Relaxed crystal structures

Li5AlO4 (Pmmn), relaxed in r2SCAN:
{"group": "Pmmn", "origin": 2, "cell": {"a": 6.387, "b": 6.272, "c": 4.594}, "sites": [["Al", "2a", 0.25, 0.25, 0.2249], ["Li", "2b", 0.25, 0.75, 0.206], ["Li", "8g", 0.5524, 0.5111, 0.2544], ["O", "4e", 0.25, 0.4867, 0.4308], ["O", "4f", 0.4827, 0.25, 0.0154]]}

Li4Mg3O5 (R-3m), relaxed in r2SCAN:
{"group": "R-3m", "cell": {"a": 3.055, "c": 38.048}, "sites": [["Mg", "3a", 0, 0, 0], ["Mg", "6c", 0, 0, 0.2701], ["O", "6c", 0, 0, 0.3649], ["O", "6c", 0, 0, 0.0949], ["O", "3b", 0, 0, 0.5], ["Li", "6c", 0, 0, 0.4464], ["Li", "6c", 0, 0, 0.1486]]}

Li10Ca2O7 (P-3m1), relaxed in r2SCAN:
{"group": "P-3m1", "cell": {"a": 3.294, "c": 18.736}, "sites": [["Ca", "2d", "1/3", "2/3", 0.075], ["O", "1a", 0, 0, 0], ["O", "2d", "1/3", "2/3", 0.8499], ["O", "2c", 0, 0, 0.2906], ["O", "2d", "1/3", "2/3", 0.4302], ["Li", "2c", 0, 0, 0.1867], ["Li", "2d", "1/3", "2/3", 0.7445], ["Li", "2d", "1/3", "2/3", 0.3254], ["Li", "2c", 0, 0, 0.3954], ["Li", "2d", "1/3", "2/3", 0.535]]}

Li2CaO2 (P-3m1), relaxed in PBE0:
{"group": "P-3m1", "cell": {"a": 3.33, "c": 5.419}, "sites": [["Ca", "1a", 0, 0, 0], ["O", "2d", "1/3", "2/3", 0.2567], ["Li", "2d", "1/3", "2/3", 0.6153]]}
